Relaxed point defects in NaGaMg2Te4 (C2/m)

Each is one defect in a periodic cell, named by the atoms that it adds and removes. Nearby atoms may have rearranged, and its site needn't be the most stable one. Unless it was free, the lattice is the bulk crystal's, which may come from another functional.

Te in place of one Mg atom (Ga6Mg11Na6Te25, charge +1, atomic moments summing to 0.6 μB), loosely relaxed in r2SCAN+rVV10:
48
Lattice="-7.431 4.5029 -7.5735 -0.2303 9.0057 7.7535 7.8917 4.5029 -7.9334" pbc="T T T"
Ga 2.93 8.931 -10.778
Mg -0.989 6.719 -10.615
Mg -0.899 11.274 -10.551
Te 1.8 11.221 -10.056
Te 1.707 6.697 -10.042
Te -2.352 9.024 -9.881
Na 4.011 6.574 -7.974
Na 3.946 11.093 -7.863
Na -3.72 6.75 -7.76
Na -3.344 11.389 -7.54
Te 2.711 4.495 -6.142
Te 2.687 13.464 -6.131
Te -4.868 8.977 -5.986
Te 6.25 6.821 -5.773
Te 2.737 8.976 -5.694
Te -1.353 15.826 -5.642
Te -4.868 4.534 -5.54
Te -1.334 11.219 -5.329
Mg 1.372 15.733 -5.084
Ga 5.15 4.55 -4.995
Mg 1.387 6.681 -5.032
Mg -6.337 6.775 -4.92
Mg 1.414 11.276 -4.884
Ga -2.652 9.091 -4.561
Te -1.425 6.676 -4.508
Ga 2.949 8.948 -3.053
Mg 6.574 11.226 -3.079
Ga -4.899 13.504 -2.946
Mg -1.232 2.277 -2.809
Mg -1.185 11.267 -2.517
Te 5.086 13.427 -2.399
Te 1.53 2.201 -2.344
Te 2.096 6.516 -2.295
Te -5.998 11.197 -2.228
Te 1.568 11.016 -2.093
Te -0.661 7.317 -1.866
Te 5.329 9.043 -1.881
Te -3.029 9.23 -1.93
Te -2.537 13.579 -1.672
Te -2.673 4.318 -1.611
Na 3.907 11.321 -0.195
Na -4.008 11.47 0.181
Te -1.564 6.758 2.037
Te 2.623 9.029 1.957
Te -1.616 11.257 2.114
Mg 1.174 6.757 2.526
Mg 1.114 11.256 2.603
Ga -2.755 8.993 2.876

Te in place of one Ga atom (Ga5Mg12Na6Te25, charge +3), loosely relaxed in r2SCAN+rVV10:
48
Lattice="-7.431 4.5029 -7.5735 -0.2303 9.0057 7.7535 7.8917 4.5029 -7.9334" pbc="T T T"
Mg -0.924 6.649 -10.713
Mg -0.931 11.375 -10.7
Te 1.999 7.61 -10.469
Te 2.02 10.433 -10.423
Te -2.13 9.024 -9.923
Na 3.784 6.959 -7.907
Na -3.322 7.04 -7.751
Na 3.839 11.056 -7.736
Na -3.525 11.391 -7.489
Te -4.993 4.559 -6.539
Te 2.667 4.526 -6.174
Te 6.184 6.777 -5.873
Te 2.501 13.558 -5.907
Te -5.096 8.952 -5.779
Te -1.446 15.76 -5.692
Te 2.564 8.926 -5.636
Mg 1.255 16.055 -5.529
Te -1.5 10.937 -5.352
Mg -6.419 6.526 -5.299
Te -1.552 6.592 -5.124
Ga 5.103 4.509 -5.027
Mg 1.241 11.241 -4.867
Mg 1.409 6.547 -4.796
Ga -2.864 8.904 -4.414
Te -3.29 4.506 -4.049
Ga 2.797 8.965 -2.967
Mg 6.462 11.367 -2.82
Ga -4.824 13.525 -2.831
Mg -1.22 11.115 -2.565
Mg -0.899 2.09 -2.187
Te 1.809 2.332 -2.213
Te 1.816 6.666 -2.086
Mg -0.886 6.865 -2.124
Te 1.519 11.124 -2.105
Te -6.101 11.323 -2.048
Te 4.918 13.574 -2.016
Te 5.248 9.017 -1.882
Te -2.749 8.857 -1.79
Te -2.377 13.502 -1.698
Te -2.003 4.482 -1.263
Na 3.707 11.124 -0.064
Na -3.816 11.074 0.042
Te 2.409 9.062 2.072
Te -1.771 7.036 2.291
Te -1.821 11.408 2.566
Mg 1 6.78 2.756
Mg 1.164 11.416 2.83
Ga -3.084 9.078 3.296

Te in place of one Ga atom (Ga5Mg12Na6Te25, charge +1), loosely relaxed in r2SCAN+rVV10:
48
Lattice="-7.431 4.5029 -7.5735 -0.2303 9.0057 7.7535 7.8917 4.5029 -7.9334" pbc="T T T"
Mg -0.752 6.756 -10.605
Mg -0.769 11.268 -10.571
Te 2.15 6.79 -10.489
Te 2.152 11.215 -10.438
Te -2.132 9.008 -9.801
Na 3.818 6.754 -7.841
Na 3.927 11.165 -7.789
Na -3.358 6.853 -7.695
Na -3.548 11.396 -7.576
Te -5.275 4.534 -6.354
Te 2.682 13.457 -6.134
Te 2.617 4.492 -6.024
Te -4.952 9.071 -5.948
Te 6.128 6.772 -5.736
Te 2.607 8.903 -5.719
Te -1.512 15.716 -5.582
Te -1.426 11.073 -5.464
Mg 1.225 15.765 -5.519
Mg -6.442 6.792 -5.29
Te -1.663 6.514 -5.075
Mg 1.314 11.25 -5.046
Ga 5.075 4.488 -4.902
Mg 1.2 6.637 -4.899
Ga -2.68 8.925 -4.532
Te -4.196 4.507 -3.508
Ga 2.812 8.965 -3.06
Mg 6.564 11.276 -2.828
Ga -4.831 13.545 -2.846
Mg -1.107 11.232 -2.686
Mg -1.02 2.201 -2.262
Mg -1.012 6.764 -2.264
Te 1.636 11.22 -2.269
Te 1.734 2.3 -2.17
Te 1.735 6.716 -2.159
Te -5.997 11.274 -2.066
Te 5.079 13.467 -2.037
Te -2.556 9.017 -1.871
Te 5.251 8.971 -1.906
Te -2.357 13.55 -1.737
Te -2.181 4.486 -1.125
Na 3.708 11.185 -0.072
Na -3.672 11.265 0.078
Te 2.393 9.094 2.068
Te -1.694 6.908 2.308
Mg 1.069 6.76 2.717
Te -1.909 11.477 2.681
Mg 0.959 11.355 2.839
Ga -2.924 9.066 3.229

Te in place of one Ga atom (Ga5Mg12Na6Te25, charge +2, atomic moments summing to 0.6 μB), loosely relaxed in r2SCAN+rVV10:
48
Lattice="-7.431 4.5029 -7.5735 -0.2303 9.0057 7.7535 7.8917 4.5029 -7.9334" pbc="T T T"
Mg -0.938 6.68 -10.665
Mg -1.061 11.317 -10.62
Te 1.911 7.784 -10.347
Te 1.709 10.612 -10.156
Te -2.304 8.965 -9.929
Na 3.85 6.924 -7.937
Na 3.881 11.097 -7.774
Na -3.419 6.978 -7.747
Na -3.556 11.34 -7.493
Te -5.088 4.624 -6.475
Te 2.666 4.492 -6.196
Te 2.593 13.586 -5.891
Te 6.171 6.762 -5.815
Te -5.055 8.932 -5.765
Te 2.573 8.926 -5.659
Te -1.401 15.735 -5.66
Te -1.46 10.979 -5.38
Mg 1.308 16.068 -5.414
Te -1.525 6.569 -5.172
Mg -6.418 6.567 -5.083
Ga 5.09 4.48 -5.036
Mg 1.287 11.275 -4.901
Mg 1.413 6.535 -4.843
Ga -2.778 8.9 -4.456
Te -3.371 4.671 -3.997
Ga 2.784 8.977 -2.99
Mg 6.482 11.343 -2.791
Ga -4.833 13.506 -2.823
Mg -1.206 11.145 -2.588
Mg -0.958 2.173 -2.424
Te 1.767 2.3 -2.272
Mg -0.904 6.853 -2.193
Te 1.799 6.679 -2.127
Te 1.529 11.142 -2.127
Te 4.967 13.588 -2.089
Te -6.084 11.294 -2.031
Te -2.71 8.889 -1.822
Te 5.202 9.018 -1.845
Te -2.386 13.504 -1.68
Te -1.996 4.502 -1.266
Na 3.734 11.142 -0.068
Na -3.798 11.146 0.078
Te 2.51 8.981 2.075
Te -1.74 6.847 2.325
Te -1.652 11.271 2.395
Mg 1.162 11.302 2.739
Mg 1.027 6.746 2.761
Ga -2.902 9.047 3.197

Na in place of one Te atom (Ga6Mg12Na7Te23, charge +1), relaxed in r2SCAN+rVV10:
48
Lattice="-7.431 4.5029 -7.5735 -0.2303 9.0057 7.7535 7.8917 4.5029 -7.9334" pbc="T T T"
Ga 2.584 8.999 -10.975
Mg -0.956 11.353 -10.459
Mg -0.97 6.682 -10.32
Te -2.329 9.05 -9.815
Te 1.707 6.779 -9.66
Te 1.684 11.247 -9.704
Na -3.659 7.091 -7.916
Na 4.212 6.914 -7.817
Te 2.844 4.501 -6.176
Te 2.679 13.609 -6.022
Te -4.976 8.924 -5.818
Te 2.731 9.048 -5.765
Te 6.478 6.643 -5.711
Te -1.367 6.896 -5.717
Te -1.477 11.37 -5.463
Te -1.275 15.713 -5.408
Mg 1.405 6.703 -5.19
Na -3.114 4.503 -5.124
Mg 1.285 11.308 -5.08
Ga 5.2 4.464 -4.888
Ga -2.542 9.086 -4.726
Mg 1.401 15.692 -4.658
Mg -6.206 6.764 -4.517
Ga 2.667 9.01 -3.095
Mg 6.431 11.224 -2.874
Ga -5.032 13.529 -2.862
Mg -1.195 2.245 -2.808
Mg -1.106 6.681 -2.842
Mg -1.162 11.347 -2.655
Te 1.518 2.326 -2.351
Te 1.606 6.681 -2.387
Te 1.583 11.282 -2.27
Te 5.031 13.53 -2.245
Te -2.469 8.947 -2.087
Te -6.161 11.274 -2.068
Te -2.648 4.504 -1.976
Te 5.051 9.005 -1.875
Te -2.688 13.496 -1.546
Na -3.834 10.884 -0.177
Na 3.74 6.751 -0.105
Na 3.867 11.179 -0.05
Na -3.769 6.71 0.024
Te 2.51 8.992 2.044
Te -1.612 11.117 2.062
Te -1.681 6.682 2.25
Mg 1.15 11.336 2.606
Mg 1.056 6.726 2.706
Ga -2.811 8.931 3.046

Na in place of one Te atom (Ga6Mg12Na7Te23, charge +3), relaxed in r2SCAN+rVV10:
48
Lattice="-7.431 4.5029 -7.5735 -0.2303 9.0057 7.7535 7.8917 4.5029 -7.9334" pbc="T T T"
Mg -1.085 11.303 -10.428
Mg -1.096 6.69 -10.291
Ga 2.629 9.004 -9.933
Te -2.406 9.032 -9.752
Te 1.698 6.647 -9.689
Te 1.661 11.346 -9.637
Na -3.721 7.016 -7.863
Na 4.353 6.736 -7.795
Te 2.874 4.486 -6.154
Te 2.734 13.479 -6.157
Te -4.966 9.09 -5.978
Te 2.818 9 -5.907
Te -1.339 7.008 -5.784
Te 6.546 6.572 -5.671
Te -1.45 11.457 -5.571
Te -1.372 15.635 -5.375
Na -2.808 4.496 -5.166
Mg 1.437 6.712 -5.235
Mg 1.283 11.186 -5.236
Ga 5.191 4.426 -4.819
Ga -2.549 9.201 -4.844
Mg 1.181 15.075 -4.631
Mg -6.372 7.438 -4.387
Ga 2.701 9.033 -3.209
Mg -1.077 6.884 -2.923
Mg -1.186 2.082 -2.84
Mg 6.473 11.229 -2.842
Ga -5.009 13.512 -2.833
Mg -1.179 11.383 -2.747
Te 1.606 6.734 -2.44
Te 1.568 11.307 -2.418
Te 1.48 2.278 -2.288
Te 4.957 13.467 -2.267
Te -2.575 9.027 -2.204
Te -6.135 11.224 -2.091
Te -2.643 4.512 -2.036
Te 5.037 9.028 -1.916
Te -2.672 13.478 -1.497
Na -3.823 10.933 -0.152
Na 3.675 6.939 -0.109
Na 3.748 11.162 -0.111
Na -3.566 6.861 -0.012
Te 2.554 9.046 2.083
Te -1.568 10.988 2.05
Te -1.653 6.575 2.275
Mg 1.052 6.841 2.669
Mg 1.174 11.35 2.675
Ga -2.802 8.819 3.025

Na in place of one Te atom (Ga6Mg12Na7Te23, charge -1), relaxed in r2SCAN+rVV10:
48
Lattice="-7.431 4.5029 -7.5735 -0.2303 9.0057 7.7535 7.8917 4.5029 -7.9334" pbc="T T T"
Ga 2.917 9.086 -10.831
Mg -0.86 6.703 -10.488
Mg -0.916 11.324 -10.455
Te 1.892 6.784 -10.04
Te 1.825 11.323 -9.985
Te -2.255 9 -9.821
Na 4.076 6.87 -7.82
Na -3.71 7.095 -7.786
Na -3.5 11.305 -7.533
Te 2.805 4.536 -6.054
Te 2.699 13.457 -6.106
Te -5.068 9.099 -5.972
Te 6.294 6.777 -5.676
Te 2.616 8.901 -5.686
Te -4.922 4.606 -5.6
Na -1.827 5.125 -5.465
Te -1.283 15.705 -5.534
Te -1.352 11.231 -5.442
Mg 1.445 15.712 -5.084
Mg 1.325 11.267 -5.026
Ga 5.227 4.471 -4.946
Mg 1.163 6.546 -4.89
Mg -6.302 6.942 -4.87
Ga -2.32 8.603 -4.894
Ga 2.711 8.981 -3.018
Mg 6.545 11.247 -2.873
Mg -1.172 2.238 -2.791
Mg -1.002 6.893 -2.773
Ga -4.905 13.571 -2.772
Mg -1.184 11.218 -2.681
Te 1.541 2.321 -2.262
Te 1.586 11.26 -2.215
Te 5.086 13.508 -2.22
Te 1.668 6.787 -2.028
Te -2.558 8.975 -1.958
Te -6.048 11.307 -2.021
Te -2.488 4.566 -1.9
Te 5.147 9.037 -1.855
Te -2.486 13.574 -1.526
Na 3.836 11.275 -0.08
Na -3.781 11.091 0.028
Na -3.724 6.759 0.059
Te 2.648 9.047 2.135
Te -1.524 11.11 2.15
Te -1.543 6.646 2.255
Mg 1.174 6.78 2.721
Mg 1.2 11.336 2.689
Ga -2.781 8.876 3.012

Na in place of one Te atom (Ga6Mg12Na7Te23, charge -3), relaxed in r2SCAN+rVV10:
48
Lattice="-7.431 4.5029 -7.5735 -0.2303 9.0057 7.7535 7.8917 4.5029 -7.9334" pbc="T T T"
Ga 3.333 9.052 -10.89
Mg -0.83 6.681 -10.5
Mg -0.901 11.319 -10.432
Te 1.837 6.705 -10.031
Te 1.765 11.347 -10.029
Te -2.247 8.971 -9.781
Na 4.01 11.221 -7.933
Na -3.654 6.935 -7.772
Na 4.003 6.935 -7.842
Na -3.461 11.241 -7.536
Te -5.198 4.598 -6.249
Te 2.688 13.563 -6.065
Te 2.75 4.575 -6.038
Te -5.074 8.998 -6.021
Te 2.504 8.874 -5.693
Te 6.221 6.781 -5.639
Te -1.313 11.22 -5.494
Te -1.319 15.742 -5.538
Mg 1.359 11.331 -5.051
Mg 1.46 15.926 -5.051
Ga 5.178 4.485 -4.906
Na -2.341 5.171 -4.942
Mg 0.93 6.506 -4.871
Mg -6.303 6.764 -4.897
Ga -2.281 8.542 -4.89
Ga 2.731 8.989 -3.053
Mg 6.569 11.276 -2.946
Ga -4.893 13.482 -2.925
Mg -1.161 11.18 -2.749
Mg -1.06 2.35 -2.59
Te 1.693 2.251 -2.362
Mg -0.909 6.78 -2.394
Te -6.006 11.198 -2.217
Te 1.601 11.255 -2.243
Te 5.183 13.553 -2.161
Te 1.806 6.773 -2.063
Te -2.513 8.943 -1.96
Te 5.154 9.08 -1.903
Te -2.48 13.49 -1.716
Te -1.856 4.517 -1.137
Na 3.853 11.345 -0.104
Na -3.831 11.21 0.026
Te 2.552 9.023 1.967
Te -1.626 6.803 2.197
Te -1.604 11.329 2.31
Mg 1.123 6.696 2.551
Mg 1.164 11.343 2.638
Ga -2.798 9.027 3.066

Na in place of one Te atom (Ga6Mg12Na7Te23, charge +2, atomic moments summing to 0.4 μB), relaxed in r2SCAN+rVV10:
48
Lattice="-7.431 4.5029 -7.5735 -0.2303 9.0057 7.7535 7.8917 4.5029 -7.9334" pbc="T T T"
Ga 2.614 9.084 -10.605
Mg -1.032 11.345 -10.453
Mg -1.038 6.692 -10.328
Te -2.366 9.047 -9.799
Te 1.711 6.771 -9.721
Te 1.637 11.326 -9.601
Na -3.678 7.041 -7.899
Na 4.259 6.854 -7.795
Te 2.864 4.508 -6.177
Te 2.718 13.523 -6.106
Te -4.961 8.975 -5.874
Te 2.788 9.008 -5.803
Te 6.54 6.594 -5.697
Te -1.356 6.898 -5.73
Te -1.451 11.377 -5.534
Te -1.335 15.665 -5.419
Mg 1.419 6.698 -5.187
Na -3.054 4.497 -5.056
Mg 1.295 11.234 -5.149
Ga 5.204 4.445 -4.868
Ga -2.525 9.108 -4.784
Mg 1.263 15.304 -4.647
Mg -6.241 7.057 -4.394
Ga 2.675 9.019 -3.126
Mg -1.088 6.752 -2.855
Mg 6.452 11.234 -2.854
Ga -5.025 13.537 -2.874
Mg -1.184 2.193 -2.81
Mg -1.176 11.354 -2.72
Te 1.517 2.334 -2.357
Te 1.609 6.7 -2.391
Te 1.569 11.297 -2.334
Te 4.998 13.515 -2.258
Te -2.512 8.972 -2.145
Te -6.144 11.276 -2.079
Te -2.62 4.521 -1.947
Te 5.039 9.027 -1.88
Te -2.677 13.488 -1.561
Na -3.816 10.908 -0.184
Na 3.71 6.827 -0.103
Na 3.802 11.196 -0.09
Na -3.684 6.762 0.033
Te 2.514 9.016 2.034
Te -1.617 11.095 2.067
Te -1.659 6.649 2.267
Mg 1.148 11.348 2.603
Mg 1.067 6.763 2.693
Ga -2.791 8.895 3.035

Na in place of one Te atom (Ga6Mg12Na7Te23, charge -2, atomic moments summing to 0.6 μB), relaxed in r2SCAN+rVV10:
48
Lattice="-7.431 4.5029 -7.5735 -0.2303 9.0057 7.7535 7.8917 4.5029 -7.9334" pbc="T T T"
Ga 2.943 9.079 -10.784
Mg -0.867 6.677 -10.5
Mg -0.929 11.329 -10.459
Te 1.817 6.645 -9.986
Te 1.748 11.444 -9.963
Te -2.257 8.986 -9.823
Na 4.062 6.924 -7.847
Na -3.674 6.979 -7.734
Na -3.489 11.297 -7.529
Te 2.805 4.56 -6.066
Te 2.697 13.502 -6.093
Te -5.056 9.056 -5.995
Te -4.992 4.603 -5.82
Te 6.287 6.779 -5.682
Te 2.585 8.9 -5.705
Te -1.277 15.724 -5.551
Te -1.333 11.206 -5.464
Na -2.033 5.092 -5.057
Mg 1.344 11.297 -5.037
Mg 1.466 15.782 -5.019
Ga 5.225 4.478 -4.946
Mg 1.065 6.545 -4.927
Ga -2.297 8.568 -4.86
Mg -6.284 6.885 -4.841
Ga 2.72 8.98 -3.045
Mg 6.546 11.245 -2.932
Ga -4.91 13.54 -2.833
Mg -1.104 2.253 -2.745
Mg -1.182 11.222 -2.709
Mg -0.925 6.909 -2.593
Te 1.612 2.303 -2.298
Te 1.587 11.241 -2.227
Te 5.122 13.52 -2.226
Te 1.753 6.758 -2.069
Te -6.047 11.274 -2.099
Te -2.539 8.987 -1.927
Te 5.139 9.058 -1.887
Te -2.28 4.572 -1.76
Te -2.503 13.535 -1.612
Na 3.852 11.296 -0.092
Na -3.806 6.751 0.019
Na -3.82 11.173 0.049
Te 2.613 9.037 2.067
Te -1.56 6.685 2.196
Te -1.514 11.176 2.168
Mg 1.165 6.741 2.656
Mg 1.214 11.354 2.664
Ga -2.768 8.927 2.998

Na in place of one Ga atom (Ga5Mg12Na7Te24, charge -2), relaxed in r2SCAN+rVV10:
48
Lattice="-7.431 4.5029 -7.5735 -0.2303 9.0057 7.7535 7.8917 4.5029 -7.9334" pbc="T T T"
Na 3.287 9.017 -10.757
Mg -0.88 6.676 -10.392
Mg -0.908 11.304 -10.395
Te 1.749 6.447 -9.951
Te 1.721 11.586 -9.987
Te -2.3 8.978 -9.719
Na 4.027 6.772 -7.925
Na -3.592 11.217 -7.698
Na -3.649 6.566 -7.614
Te 2.721 4.503 -6.051
Te 2.767 13.574 -6.081
Te -4.921 8.936 -5.954
Te -5.166 4.501 -5.869
Te 2.741 9.026 -5.766
Te 6.181 6.748 -5.62
Te -1.386 11.203 -5.548
Te -1.422 6.648 -5.419
Te -1.437 15.73 -5.45
Mg 1.338 6.744 -5.078
Mg 1.368 11.336 -5.145
Mg 1.349 15.808 -4.93
Ga 5.126 4.483 -4.818
Mg -6.35 6.702 -4.785
Ga -2.542 8.951 -4.71
Ga 2.73 9.074 -3.086
Mg 6.572 11.202 -2.925
Ga -4.952 13.435 -2.944
Mg -1.093 11.29 -2.749
Mg -1.054 2.369 -2.592
Mg -1.088 6.651 -2.6
Te 1.695 2.214 -2.322
Te 1.665 6.807 -2.284
Te 1.651 11.362 -2.344
Te -6 11.132 -2.221
Te 5.24 13.52 -2.182
Te -2.476 9.003 -2.045
Te 5.102 9.056 -1.874
Te -2.553 13.439 -1.761
Te -1.988 4.506 -1.193
Na 3.847 11.32 -0.107
Na -3.908 6.761 -0.027
Na -3.944 11.41 0.133
Te 2.487 8.983 1.932
Te -1.661 6.824 2.214
Te -1.668 11.369 2.339
Mg 1.1 6.671 2.572
Mg 1.097 11.27 2.666
Ga -2.752 9.069 3.09

Na in place of one Ga atom (Ga5Mg12Na7Te24, charge -1, atomic moments summing to 0.5 μB), relaxed in r2SCAN+rVV10:
48
Lattice="-7.431 4.5029 -7.5735 -0.2303 9.0057 7.7535 7.8917 4.5029 -7.9334" pbc="T T T"
Mg -0.87 6.736 -10.428
Mg -0.888 11.259 -10.408
Te 1.82 7.279 -10.088
Te 1.805 10.732 -10.091
Te -2.368 8.991 -9.738
Na 3.997 6.909 -7.925
Na 3.952 11.139 -7.918
Na -3.561 6.717 -7.652
Na -3.615 11.225 -7.604
Te -5.302 4.509 -6.373
Te 2.671 4.539 -6.117
Te 2.641 13.593 -5.977
Te -5.006 8.901 -5.826
Te 2.691 9.016 -5.706
Te 6.159 6.768 -5.61
Te -1.43 11.128 -5.467
Te -1.467 15.753 -5.454
Te -1.491 6.61 -5.288
Mg 1.31 15.998 -5.111
Mg 1.299 6.718 -5.01
Mg 1.323 11.317 -5.015
Mg -6.384 6.518 -4.937
Ga 5.056 4.505 -4.843
Ga -2.634 8.915 -4.613
Na -3.634 4.502 -3.751
Ga 2.806 9.028 -3.041
Mg 6.518 11.304 -2.867
Ga -4.881 13.471 -2.921
Mg -1.146 11.201 -2.673
Mg -0.991 2.292 -2.458
Te 1.753 2.255 -2.356
Mg -1.027 6.72 -2.445
Te 1.718 6.781 -2.239
Te -6.049 11.207 -2.175
Te 1.596 11.251 -2.218
Te 5.085 13.568 -2.124
Te -2.602 8.955 -1.944
Te 5.198 9.035 -1.835
Te -2.461 13.463 -1.734
Te -1.89 4.505 -1.143
Na 3.818 11.251 -0.063
Na -3.869 11.268 0.09
Te 2.453 8.995 1.967
Te -1.734 6.869 2.271
Te -1.74 11.4 2.444
Mg 1.036 6.696 2.629
Mg 1.062 11.309 2.663
Ga -2.854 9.093 3.145

Mg in place of one Te atom (Ga6Mg13Na6Te23, charge +2), relaxed in r2SCAN+rVV10:
48
Lattice="-7.431 4.5029 -7.5735 -0.2303 9.0057 7.7535 7.8917 4.5029 -7.9334" pbc="T T T"
Ga 2.671 9.019 -10.951
Mg -0.951 11.327 -10.559
Mg -0.964 6.687 -10.433
Te -2.319 9.038 -9.877
Te 1.746 6.805 -9.775
Te 1.725 11.255 -9.821
Na -3.582 7.029 -7.913
Na 4.14 6.892 -7.78
Na 4.024 11.194 -7.845
Te 2.831 4.494 -6.216
Te 2.647 13.572 -6.096
Te -4.988 8.955 -5.913
Te 6.516 6.588 -5.81
Te 2.652 8.978 -5.796
Te -1.495 6.724 -5.55
Te -1.487 11.248 -5.494
Te -1.253 15.705 -5.511
Mg 1.373 6.617 -5.131
Mg 1.271 11.275 -5.081
Ga 5.208 4.436 -4.948
Ga -2.643 9.046 -4.676
Mg 1.397 15.628 -4.747
Mg -2.94 4.518 -4.583
Mg -6.184 6.822 -4.622
Ga 2.691 8.996 -3.124
Mg 6.441 11.259 -2.915
Ga -4.992 13.53 -2.922
Mg -1.17 11.304 -2.687
Mg -1.111 2.171 -2.614
Mg -1.041 6.793 -2.619
Te 1.59 2.333 -2.362
Te 1.66 6.668 -2.355
Te 1.577 11.252 -2.288
Te 4.986 13.522 -2.217
Te -6.148 11.285 -2.128
Te -2.578 8.969 -2.042
Te 5.095 9.005 -1.961
Te -2.506 4.512 -1.784
Te -2.633 13.499 -1.638
Na 3.799 6.818 -0.123
Na -3.882 11.029 -0.142
Na 3.847 11.127 -0.079
Te 2.446 9.042 1.982
Te -1.698 6.83 2.2
Te -1.753 11.307 2.2
Mg 1.113 11.387 2.614
Mg 1.046 6.748 2.656
Ga -2.904 8.993 3.082

Mg in place of one Te atom (Ga6Mg13Na6Te23, charge +4), relaxed in r2SCAN+rVV10:
48
Lattice="-7.431 4.5029 -7.5735 -0.2303 9.0057 7.7535 7.8917 4.5029 -7.9334" pbc="T T T"
Mg -1.057 11.341 -10.541
Mg -1.09 6.668 -10.434
Ga 2.595 9.028 -10.062
Te 1.736 6.651 -9.925
Te 1.737 11.404 -9.886
Te -2.318 9.041 -9.825
Na -3.588 7.051 -7.878
Na 4.154 6.702 -7.843
Te 2.783 4.461 -6.183
Te 2.678 13.474 -6.197
Te -4.98 9.086 -6.006
Te 2.778 8.981 -5.922
Te 6.402 6.603 -5.795
Te -1.356 6.949 -5.657
Te -1.489 11.351 -5.521
Te -1.462 15.644 -5.505
Mg 1.462 6.681 -5.175
Mg 1.255 11.171 -5.206
Ga 5.132 4.431 -4.896
Mg 1.125 15.254 -4.896
Mg -2.135 4.52 -4.774
Mg -6.417 7.235 -4.689
Ga -2.681 9.185 -4.701
Ga 2.749 9.018 -3.207
Mg 6.468 11.25 -2.827
Ga -4.973 13.479 -2.826
Mg -0.966 7.03 -2.684
Mg -1.169 11.361 -2.705
Mg -1.107 1.972 -2.638
Te 1.693 6.695 -2.405
Te 1.576 11.26 -2.413
Te 1.544 2.259 -2.224
Te 4.9 13.451 -2.202
Te -2.634 9.05 -2.077
Te -6.137 11.216 -2.077
Te -2.59 4.519 -2.018
Te 5.079 9.022 -1.927
Te -2.618 13.494 -1.526
Na 3.756 6.927 -0.103
Na -3.871 11.075 -0.075
Na 3.645 11.083 -0.104
Na -3.689 6.818 0.027
Te 2.5 9.023 2.086
Te -1.601 11.081 2.143
Te -1.705 6.718 2.278
Mg 1.021 6.809 2.695
Mg 1.199 11.345 2.753
Ga -2.952 8.861 3.109

Mg in place of one Te atom (Ga6Mg13Na6Te23, charge -2), relaxed in r2SCAN+rVV10:
48
Lattice="-7.431 4.5029 -7.5735 -0.2303 9.0057 7.7535 7.8917 4.5029 -7.9334" pbc="T T T"
Mg -0.848 6.598 -10.55
Mg -0.956 11.444 -10.532
Ga 2.534 9.122 -10.234
Te 1.729 6.131 -9.921
Te 1.569 12.057 -9.915
Te -2.084 9.002 -9.813
Na 3.917 11.298 -8.029
Na 3.971 6.861 -7.881
Na -3.534 6.848 -7.618
Na -3.479 11.307 -7.645
Te 2.849 4.559 -6.054
Te -5.063 9.064 -6.128
Te 2.758 13.587 -6.099
Te 6.35 6.789 -5.766
Te 2.329 8.788 -5.834
Te -1.351 11.285 -5.565
Te -1.177 15.863 -5.603
Te -4.738 4.704 -5.421
Mg 1.327 11.326 -5.158
Mg 0.814 6.366 -4.975
Ga -2.28 8.572 -5.021
Ga 5.277 4.544 -4.92
Mg 1.571 15.822 -4.825
Mg -6.217 7.015 -4.691
Mg -2.009 5.044 -4.556
Ga 2.574 8.943 -3.19
Mg 6.551 11.163 -3.051
Ga -4.949 13.551 -2.906
Mg -1.193 11.261 -2.824
Mg -0.957 2.242 -2.595
Te 1.761 2.368 -2.294
Te 1.563 11.211 -2.344
Te 5.235 13.495 -2.259
Te 1.811 6.622 -2.247
Te -6.039 11.279 -2.216
Mg -0.858 6.858 -2.076
Te -2.524 8.962 -2.088
Te 4.977 9.09 -2.047
Te -2.254 4.512 -1.656
Te -2.565 13.499 -1.702
Na 3.857 11.312 -0.132
Na -3.828 11.223 0.001
Te 2.597 9.074 1.98
Te -1.582 6.811 2.061
Te -1.52 11.349 2.266
Mg 1.177 6.748 2.546
Mg 1.254 11.378 2.672
Ga -2.738 9.028 2.995

Mg in place of one Te atom (Ga6Mg13Na6Te23, charge +1, atomic moments summing to 0.3 μB), relaxed in r2SCAN+rVV10:
48
Lattice="-7.431 4.5029 -7.5735 -0.2303 9.0057 7.7535 7.8917 4.5029 -7.9334" pbc="T T T"
Ga 2.569 8.777 -10.797
Mg -0.864 11.342 -10.627
Mg -1.015 6.666 -10.373
Te 1.797 11.196 -9.956
Te -2.28 9.076 -9.858
Te 1.575 6.566 -9.476
Na -3.624 7.014 -7.856
Na 3.987 11.227 -7.874
Na 4.178 6.896 -7.772
Te 2.889 4.492 -6.169
Te 2.623 13.615 -6.031
Te 6.615 6.558 -5.854
Te -5 8.988 -5.907
Te 2.717 9.011 -5.769
Te -1.426 6.776 -5.583
Te -1.458 11.285 -5.485
Te -1.184 15.704 -5.444
Mg 1.402 6.654 -5.172
Mg 1.296 11.285 -5.052
Ga 5.28 4.451 -4.935
Mg -5.94 6.493 -4.839
Mg -3.237 4.663 -4.74
Ga -2.638 9.06 -4.713
Mg 1.453 15.635 -4.516
Ga 2.696 8.988 -3.098
Mg 6.405 11.265 -2.981
Ga -5.042 13.534 -2.913
Mg -1.15 2.248 -2.656
Mg -1.08 6.778 -2.691
Mg -1.172 11.329 -2.677
Te 1.635 6.665 -2.368
Te 1.559 2.344 -2.348
Te 1.585 11.24 -2.255
Te 5.004 13.552 -2.246
Te -2.566 8.989 -2.06
Te -6.195 11.281 -2.146
Te 5.124 8.992 -1.976
Te -2.581 4.523 -1.86
Te -2.7 13.485 -1.628
Na 3.821 6.765 -0.14
Na -3.945 11.033 -0.126
Na 3.919 11.141 -0.057
Te 2.443 9.079 1.99
Te -1.684 6.908 2.137
Te -1.791 11.414 2.199
Mg 1.061 6.758 2.632
Mg 1.091 11.421 2.621
Ga -2.88 9.069 3.046
